Relaxed surfaces of Tl2Zn3Te4 (Ibam)

Miller indices refer to the conventional cell with roughly a = 6.2 Å, b = 12.1 Å, c = 14.0 Å. A slab's termination, or an adsorbate's site, needn't be the most stable one. Unless it was free, the lattice is the bulk crystal's, which may come from another functional.

A (001) slab (16 Te, 8 Tl and 12 Zn atoms), relaxed in r2SCAN+rVV10:
36
Lattice="6.1364 0 0 0 12.009 0 0 0 28.9841" pbc="T T F"
Tl 1.358 1.459 7.761
Tl 1.71 7.463 7.761
Te 4.484 1.497 9.207
Te 1.447 4.441 9.247
Te 4.721 7.502 9.207
Te 1.621 10.446 9.247
Zn 3.12 3.229 10.833
Zn 6.08 5.954 10.843
Zn 6.085 9.233 10.833
Zn 3.124 11.958 10.843
Zn 6.068 2.818 10.854
Zn 3.137 8.823 10.854
Te 1.63 1.529 12.384
Te 1.438 7.534 12.384
Te 4.694 4.472 12.534
Te 4.511 10.476 12.534
Tl 1.605 4.435 14.42
Tl 1.464 10.439 14.42
Tl 4.673 1.57 14.564
Tl 4.532 7.574 14.564
Te 1.626 1.533 16.45
Te 1.443 7.537 16.45
Te 4.698 4.475 16.6
Te 4.506 10.48 16.6
Zn 3.012 0.051 18.141
Zn 3 3.186 18.13
Zn 0.056 6.055 18.141
Zn 0.068 9.191 18.13
Zn 0.052 2.776 18.151
Zn 3.017 8.78 18.151
Te 4.516 1.563 19.738
Te 4.689 7.568 19.738
Te 1.416 4.507 19.777
Te 1.653 10.512 19.777
Tl 4.426 4.546 21.223
Tl 4.778 10.55 21.223

A (001) slab (16 Te, 8 Tl and 12 Zn atoms), relaxed in r2SCAN+rVV10 with the first 14 atoms held:
36
Lattice="6.1364 0 0 0 12.009 0 0 0 26.9519" pbc="T T F"
Tl 1.475 1.575 12.46
Tl 4.543 4.429 12.46
Tl 1.594 7.58 12.46
Tl 4.662 10.434 12.46
Te 4.512 1.525 14.492
Te 1.444 4.48 14.492
Te 4.692 7.529 14.492
Te 1.624 10.484 14.492
Zn 3.068 0 16.106
Zn 0 2.807 16.106
Zn 3.068 3.197 16.106
Zn 0 6.004 16.106
Zn 3.068 8.812 16.106
Zn 0 9.202 16.106
Te 1.645 1.47 7.474
Te 4.713 4.535 7.474
Te 1.423 7.474 7.474
Te 4.491 10.539 7.474
Zn 5.896 2.609 8.773
Zn 2.828 3.396 8.773
Zn 3.309 8.613 8.773
Zn 0.24 9.4 8.773
Zn 3.068 0 9.11
Zn 0 6.004 9.11
Te 4.561 1.522 10.75
Te 1.493 4.482 10.75
Te 4.643 7.527 10.75
Te 1.575 10.487 10.75
Te 1.609 1.518 17.859
Te 4.677 4.486 17.859
Te 1.46 7.523 17.859
Te 4.528 10.491 17.859
Tl 4.696 1.497 19.331
Tl 1.628 4.507 19.331
Tl 4.509 7.502 19.331
Tl 1.441 10.512 19.331

A (011) slab (16 Te, 8 Tl and 12 Zn atoms), relaxed in r2SCAN+rVV10:
36
Lattice="6.1364 0 0 3.0682 9.4461 0 0 0 32.7116" pbc="T T F"
Te 4.669 0.484 7.112
Tl 7.841 6.896 8.282
Zn 0.456 0.907 8.685
Zn 3.33 1.082 9.204
Te 1.615 3.083 9.391
Te 4.747 8.056 9.502
Tl 4.659 4.487 10.622
Te 4.582 1.038 11.568
Zn 3.136 8.395 11.603
Te 7.726 6.195 11.799
Zn 6.135 8.279 11.875
Tl 1.489 2.629 12.758
Te 4.525 8.65 13.901
Zn 3.029 6.444 14.022
Te 4.497 4.235 14.184
Tl 4.582 0.877 15.139
Zn 6.163 4.643 16.177
Te 7.763 6.723 16.223
Te 1.442 2.34 16.488
Zn 3.042 4.42 16.534
Tl 4.622 8.185 17.573
Te 4.707 4.827 18.528
Zn 6.175 2.619 18.69
Te 4.68 0.412 18.811
Tl 7.716 6.433 19.953
Zn 3.07 0.783 20.836
Te 1.479 2.867 20.912
Zn 6.069 0.667 21.109
Te 4.622 8.024 21.143
Tl 4.545 4.575 22.089
Te 4.458 1.006 23.209
Te 7.59 5.979 23.321
Zn 5.875 7.981 23.507
Zn 8.748 8.155 24.027
Tl 1.364 2.166 24.429
Te 4.536 8.578 25.599

A (123) slab (32 Te, 16 Tl and 24 Zn atoms), relaxed in r2SCAN+rVV10 with the first 36 atoms held:
72
Lattice="9.9319 0 0 -3.4689 16.8168 0 0 0 25.8696" pbc="T T F"
Zn 0.916 2.663 10.417
Zn 0.167 6.752 10.522
Zn -0.583 10.841 10.626
Te 3.558 3.067 11.003
Te 2.719 7.244 11.028
Te 1.879 11.618 11.097
Te 1.041 15.795 11.122
Tl 5.977 5.863 11.255
Tl 5.199 9.981 11.335
Tl 4.279 14.366 11.318
Tl 6.97 1.666 11.397
Te -1.494 8.552 11.53
Te 0.296 0.286 11.624
Te -0.543 4.463 11.65
Te -2.333 12.729 11.555
Zn 0.129 13.506 12.026
Zn 2.849 0.778 12.13
Zn 2.1 4.867 12.235
Zn 2.812 7.532 13.635
Zn 2.062 11.621 13.739
Zn 1.313 15.71 13.844
Te 5.454 7.937 14.22
Te 4.615 12.113 14.245
Te 6.405 3.847 14.339
Te 3.775 16.488 14.314
Tl -0.288 2.419 14.535
Tl -2.059 10.733 14.473
Tl -1.066 6.536 14.614
Tl -2.837 14.85 14.552
Te 0.402 13.421 14.747
Te 3.032 0.781 14.773
Te 2.192 5.156 14.842
Te 1.353 9.332 14.867
Zn 5.494 1.558 15.243
Zn 4.745 5.647 15.348
Zn 3.995 9.737 15.452
Te -1.802 14.972 7.643
Zn 5.579 14.529 7.735
Zn 8.315 2.033 7.846
Te 0.902 2.398 7.798
Te -0.072 6.704 7.878
Te -0.754 10.949 7.913
Zn 7.384 5.94 7.97
Te 6.378 3.612 8.14
Tl 4.101 0.957 8.316
Tl 3.255 5.287 8.3
Te 5.706 7.875 8.317
Te 3.994 16.451 8.344
Tl 2.341 9.458 8.392
Te 4.845 12.191 8.395
Tl 1.671 13.551 8.394
Zn -1.755 8.677 8.752
Zn -2.471 12.688 8.894
Zn 0.474 0.009 9.009
Zn 4.437 12.39 16.861
Zn 3.913 16.529 16.975
Zn 6.666 3.722 17.118
Te 0.066 0.209 17.474
Tl 2.57 2.942 17.478
Te -2.552 12.765 17.526
Tl -0.229 15.665 17.476
Te -0.795 4.525 17.552
Tl 1.656 7.112 17.57
Tl 0.81 11.442 17.554
Te -1.467 8.787 17.73
Zn 7.459 6.46 17.9
Te 5.665 1.45 17.957
Te 4.984 5.695 17.992
Zn 6.528 10.366 18.023
Te 4.009 10.001 18.072
Zn 5.795 14.687 18.135
Te 3.245 14.245 18.227
